Relaxed surfaces of ZnIn3RhPd3 (P4/nmm)

Miller indices refer to the conventional cell with roughly a = 4.4 Å, c = 13.6 Å. A slab's termination, or an adsorbate's site, needn't be the most stable one. Unless it was free, the lattice is the bulk crystal's, which may come from another functional.

A (114) slab (30 In, 30 Pd, 10 Rh and 10 Zn atoms), relaxed in r2SCAN:
80
Lattice="6.3427 0 0 0 18.1629 0 0 0 23.7256" pbc="T T F"
In 0.011 2.198 7.044
In 3.16 2.198 7.044
In 3.181 6.96 6.999
In 6.333 6.96 6.999
Pd 4.757 4.545 7.194
Pd 1.586 4.607 7.203
In 0.014 11.645 7.278
In 3.157 11.645 7.278
Pd 1.586 9.27 7.393
Pd 4.757 9.312 7.42
Pd 4.757 18.036 7.421
Zn 0.059 15.932 7.485
Zn 3.112 15.932 7.485
Rh 1.586 18.099 7.505
Pd 4.757 13.871 7.712
Rh 1.586 13.819 7.753
In 0.001 4.73 9.408
In 3.17 4.73 9.408
Pd 4.757 7.029 9.538
In 3.18 0.096 9.616
In 6.334 0.096 9.616
Pd 1.586 2.431 9.578
Pd 4.757 2.458 9.628
Pd 1.586 7.045 9.59
In 0.002 9.355 9.607
In 3.17 9.355 9.607
Rh 4.757 11.593 9.71
Zn 0.003 13.747 9.739
Zn 3.169 13.747 9.739
Pd 1.586 15.927 9.665
Rh 4.757 15.95 9.653
Pd 1.586 11.62 9.771
Pd 1.586 4.798 11.761
Pd 4.757 4.817 11.796
In 3.182 7.111 11.845
In 6.332 7.111 11.845
Pd 4.757 13.622 11.808
Pd 4.757 0.057 11.93
In 0.008 2.437 11.863
In 3.163 2.437 11.863
Rh 1.586 9.369 11.866
Pd 4.757 9.415 11.917
Zn 3.182 11.518 11.863
Zn 6.332 11.518 11.863
Rh 1.586 13.667 11.86
In 3.182 15.925 11.881
In 6.332 15.925 11.881
Pd 1.586 0.076 11.965
Zn 0.003 9.289 13.987
Zn 3.169 9.289 13.987
Pd 1.586 11.416 13.955
Rh 4.757 11.444 14.015
Pd 1.586 2.443 14.148
Pd 4.757 2.416 14.097
In 3.18 4.778 14.11
In 6.334 4.778 14.11
Pd 1.586 7.109 14.06
Rh 4.757 7.086 14.073
In 0.002 13.681 14.119
In 3.17 13.681 14.119
Pd 1.586 15.991 14.135
Pd 4.757 16.007 14.188
In 0.001 0.144 14.318
In 3.17 0.144 14.318
Rh 1.586 9.217 15.973
Pd 4.757 9.165 16.014
Rh 1.586 4.937 16.221
Zn 0.059 7.105 16.24
Zn 3.112 7.105 16.24
Pd 4.757 5.001 16.304
Pd 4.757 13.725 16.305
Pd 1.586 13.766 16.333
In 0.014 11.391 16.447
In 3.157 11.391 16.447
Pd 1.586 0.266 16.522
Pd 4.757 0.328 16.532
In 0.011 2.676 16.682
In 3.16 2.676 16.682
In 3.181 16.076 16.727
In 6.333 16.076 16.727

A (113) slab (30 In, 30 Pd, 10 Rh and 10 Zn atoms), relaxed in r2SCAN with the first 28 atoms held:
80
Lattice="6.3427 0 0 3.1713 16.1087 0 0 0 26.7243" pbc="T T F"
In 3.171 11.095 11.132
In 6.343 11.095 11.132
Pd 7.928 8.814 11.427
Rh 4.757 8.866 11.466
Zn 3.171 6.744 11.877
Zn 6.343 6.744 11.877
Rh 4.757 4.621 12.288
Pd 1.586 4.673 12.327
In 3.171 2.392 12.622
In 6.343 2.392 12.622
Pd 1.586 0.11 12.917
Pd 4.757 0.082 12.896
In 3.171 13.861 13.156
In 6.343 13.861 13.156
Pd 4.757 11.504 13.396
Pd 7.928 11.532 13.417
In 3.171 9.222 13.691
In 6.343 9.222 13.691
Pd 4.757 6.941 13.986
Rh 1.586 6.993 14.025
Zn 3.171 4.87 14.436
Zn 6.343 4.87 14.436
Rh 1.586 2.748 14.847
Pd 4.757 2.8 14.886
In 3.171 0.519 15.181
In 6.343 0.519 15.181
Pd 4.757 14.318 15.456
Pd 7.928 14.346 15.476
In 3.174 5.965 7.387
In 6.34 5.965 7.387
Rh 4.757 8.081 7.52
Pd 7.928 8.182 7.515
In 3.154 1.415 7.835
In 6.36 1.415 7.835
Pd 1.586 3.74 7.916
Pd 4.757 3.7 7.896
In 3.151 12.924 8.371
In 6.363 12.924 8.371
Pd 4.757 15.225 8.379
Pd 7.928 15.291 8.378
Pd 4.757 10.707 8.902
Rh 7.928 10.739 9.004
Zn 3.187 8.627 9.388
Zn 6.327 8.627 9.388
Rh 1.586 6.426 9.787
Pd 4.757 6.465 9.826
In 3.169 4.201 10.069
In 6.345 4.201 10.069
Pd 1.586 1.875 10.375
Pd 4.757 1.901 10.406
In 3.169 15.691 10.565
In 6.345 15.691 10.565
Pd 4.757 13.393 10.909
Pd 7.928 13.375 10.887
In 3.172 12.013 15.742
In 6.342 12.013 15.742
Pd 4.757 9.73 15.935
Pd 7.928 9.71 15.909
In 3.173 7.419 16.251
In 6.341 7.419 16.251
Pd 1.586 5.172 16.492
Rh 4.757 5.202 16.521
Zn 3.162 3.05 16.889
Zn 6.352 3.05 16.889
Pd 1.586 0.778 17.423
Rh 4.757 0.779 17.452
In 3.148 14.637 17.937
In 6.366 14.637 17.937
Pd 7.928 12.327 17.95
Pd 4.757 12.388 17.964
Pd 4.757 7.84 18.414
Pd 1.586 7.876 18.432
In 3.188 10.134 18.506
In 6.326 10.134 18.506
Rh 1.586 3.459 18.823
Pd 4.757 3.458 18.86
In 3.156 5.651 18.975
In 6.358 5.651 18.975
Zn 3.154 1.565 19.292
Zn 6.36 1.565 19.292
